Relaxed structures from a DFT study of these cases:
- Co (P63/mmc)
- pseudomorphic Co on Au(100)

They can include metastable forms and reference structures, such as a clean host or a free molecule. Learned potentials proposed many of the starting structures, and made any amorphous part.

Whole layers (Au9Co, net moment 2 μB), relaxed in r2SCAN+rVV10 with the first 2 atoms held:
10
Lattice="2.8996 0 0 0 2.8996 0 0 0 38.4" pbc="T T F"
Au 0 0 2
Au 1.45 1.45 4.05
Au 0 0 6.101
Au 1.45 1.45 8.156
Au 0 0 10.21
Au 1.45 1.45 12.266
Au 0 0 14.32
Au 1.45 1.45 16.376
Au 0 0 18.476
Co 1.45 1.45 20.134

Whole layers (Au9Co, net moment 2 μB), relaxed in PBEsol with the first 2 atoms held:
10
Lattice="2.8872 0 0 0 2.8872 0 0 0 38.236" pbc="T T F"
Au 0 0 1.991
Au 1.444 1.444 4.033
Au 0 0 6.07
Au 1.444 1.444 8.114
Au 0 0 10.157
Au 1.444 1.444 12.203
Au 0 0 14.246
Au 1.444 1.444 16.294
Au 0 0 18.373
Co 1.444 1.444 19.961

Whole layers (Au9Co, net moment 1.9 μB), relaxed in rev-vdW-DF2 with the first 2 atoms held:
10
Lattice="2.9225 0 0 0 2.9225 0 0 0 38.7026" pbc="T T F"
Au 0 0 2.016
Au 1.461 1.461 4.082
Au 0 0 6.147
Au 1.461 1.461 8.218
Au 0 0 10.287
Au 1.461 1.461 12.358
Au 0 0 14.427
Au 1.461 1.461 16.501
Au 0 0 18.61
Co 1.461 1.461 20.218

Whole layers (Au9Co, net moment 2 μB), relaxed in RPBE with the first 2 atoms held:
10
Lattice="2.9686 0 0 0 2.9686 0 0 0 39.3132" pbc="T T F"
Au 0 0 2.048
Au 1.484 1.484 4.147
Au 0 0 6.245
Au 1.484 1.484 8.351
Au 0 0 10.454
Au 1.484 1.484 12.56
Au 0 0 14.664
Au 1.484 1.484 16.77
Au 0 0 18.918
Co 1.484 1.484 20.561

Whole layers (Au9Co2, net moment 4 μB), relaxed in r2SCAN+rVV10 with the first 2 atoms held:
11
Lattice="2.8996 0 0 0 2.8996 0 0 0 38.4" pbc="T T F"
Au 0 0 2
Au 1.45 1.45 4.05
Au 0 0 6.1
Au 1.45 1.45 8.154
Au 0 0 10.208
Au 1.45 1.45 12.262
Au 0 0 14.314
Au 1.45 1.45 16.369
Au 0 0 18.435
Co 1.45 1.45 20.218
Co 0 0 21.323

Whole layers (Au9Co2, net moment 3.7 μB), relaxed in PBEsol with the first 2 atoms held:
11
Lattice="2.8872 0 0 0 2.8872 0 0 0 38.236" pbc="T T F"
Au 0 0 1.991
Au 1.444 1.444 4.033
Au 0 0 6.073
Au 1.444 1.444 8.117
Au 0 0 10.161
Au 1.444 1.444 12.206
Au 0 0 14.248
Au 1.444 1.444 16.293
Au 0 0 18.343
Co 1.444 1.444 20.13
Co 0 0 21.249

Whole layers (Au9Co2, net moment 3.7 μB), relaxed in rev-vdW-DF2 with the first 2 atoms held:
11
Lattice="2.9225 0 0 0 2.9225 0 0 0 38.7026" pbc="T T F"
Au 0 0 2.016
Au 1.461 1.461 4.082
Au 0 0 6.148
Au 1.461 1.461 8.218
Au 0 0 10.289
Au 1.461 1.461 12.359
Au 0 0 14.428
Au 1.461 1.461 16.498
Au 0 0 18.575
Co 1.461 1.461 20.383
Co 0 0 21.501

Whole layers (Au9Co2, net moment 3.8 μB), relaxed in RPBE with the first 2 atoms held:
11
Lattice="2.9686 0 0 0 2.9686 0 0 0 39.3132" pbc="T T F"
Au 0 0 2.048
Au 1.484 1.484 4.147
Au 0 0 6.245
Au 1.484 1.484 8.349
Au 0 0 10.453
Au 1.484 1.484 12.557
Au 0 0 14.659
Au 1.484 1.484 16.764
Au 0 0 18.875
Co 1.484 1.484 20.705
Co 0 0 21.835

Whole layers (Au9Co3, net moment 5.3 μB), relaxed in PBEsol with the first 2 atoms held:
12
Lattice="2.8872 0 0 0 2.8872 0 0 0 38.236" pbc="T T F"
Au 0 0 1.991
Au 1.444 1.444 4.033
Au 0.001 0.001 6.072
Au 1.445 1.445 8.116
Au 0.002 0.002 10.159
Au 1.446 1.446 12.205
Au 0.003 0.003 14.248
Au 1.447 1.447 16.292
Au 0.003 0.003 18.344
Co 1.447 1.447 20.051
Co 0.003 0.003 21.368
Co 1.447 1.447 22.457

Whole layers (Au9Co3, net moment 5.3 μB), relaxed in rev-vdW-DF2 with the first 2 atoms held:
12
Lattice="2.9225 0 0 0 2.9225 0 0 0 38.7026" pbc="T T F"
Au 0 0 2.016
Au 1.461 1.461 4.082
Au 0.002 0.002 6.147
Au 1.465 1.465 8.217
Au 0.006 0.006 10.287
Au 1.469 1.469 12.357
Au 0.01 0.01 14.426
Au 1.472 1.472 16.496
Au 0.011 0.011 18.575
Co 1.473 1.473 20.297
Co 0.011 0.011 21.619
Co 1.473 1.473 22.712

Whole layers (Au9Co3, net moment 5.5 μB), relaxed in RPBE with the first 2 atoms held:
12
Lattice="2.9686 0 0 0 2.9686 0 0 0 39.3132" pbc="T T F"
Au 0 0 2.048
Au 1.484 1.484 4.147
Au 2.968 2.968 6.244
Au 1.484 1.484 8.348
Au 2.967 2.967 10.452
Au 1.483 1.483 12.556
Au 2.967 2.967 14.659
Au 1.482 1.482 16.763
Au 2.966 2.966 18.879
Co 1.482 1.482 20.628
Co 2.966 2.966 21.97
Co 1.482 1.482 23.082

Whole layers (Au9Co3, net moment 5.8 μB), relaxed in r2SCAN+rVV10 with the first 2 atoms held:
12
Lattice="2.8996 0 0 0 2.8996 0 0 0 38.4" pbc="T T F"
Au 0 0 2
Au 1.45 1.45 4.05
Au 0 0 6.101
Au 1.45 1.45 8.156
Au 0 0 10.21
Au 1.451 1.451 12.265
Au 0.002 0.002 14.318
Au 1.453 1.453 16.375
Au 0.004 0.004 18.441
Co 1.455 1.455 20.158
Co 0.006 0.006 21.518
Co 1.456 1.456 22.754

Whole layers (Au9Co, net moment 2 μB), relaxed in r2SCAN+rVV10 with the first 2 atoms held:
10
Lattice="2.8996 0 0 0 2.8996 0 0 0 38.4" pbc="T T F"
Au 0 0 2
Au 1.45 1.45 4.05
Au 0.001 0.002 6.1
Au 1.452 1.452 8.156
Au 0.003 0.003 10.209
Au 1.452 1.453 12.264
Au 0.002 0.003 14.315
Au 1.453 1.453 16.401
Co 0.004 0.002 18.161
Au 1.454 1.452 19.855

Whole layers (Au9Co, net moment 1.8 μB), relaxed in PBEsol with the first 2 atoms held:
10
Lattice="2.8872 0 0 0 2.8872 0 0 0 38.236" pbc="T T F"
Au 0 0 1.991
Au 1.444 1.444 4.033
Au 0 0 6.071
Au 1.444 1.444 8.116
Au 0 0 10.158
Au 1.444 1.444 12.203
Au 0 0 14.247
Au 1.444 1.444 16.307
Co 0 0 18.011
Au 1.444 1.444 19.641

Whole layers (Au9Co, net moment 1.9 μB), relaxed in rev-vdW-DF2 with the first 2 atoms held:
10
Lattice="2.9225 0 0 0 2.9225 0 0 0 38.7026" pbc="T T F"
Au 0 0 2.016
Au 1.461 1.461 4.082
Au 0 0 6.146
Au 1.461 1.461 8.217
Au 0 0 10.285
Au 1.462 1.462 12.355
Au 0.001 0.001 14.425
Au 1.462 1.462 16.514
Co 0.001 0.001 18.232
Au 1.462 1.462 19.883

Whole layers (Au9Co, net moment 2 μB), relaxed in RPBE with the first 2 atoms held:
10
Lattice="2.9686 0 0 0 2.9686 0 0 0 39.3132" pbc="T T F"
Au 0 0 2.048
Au 1.484 1.484 4.147
Au 0 0 6.245
Au 1.485 1.485 8.35
Au 0.001 0.001 10.453
Au 1.485 1.486 12.556
Au 0.002 0.002 14.66
Au 1.486 1.486 16.794
Co 0.002 0.002 18.553
Au 1.486 1.486 20.243
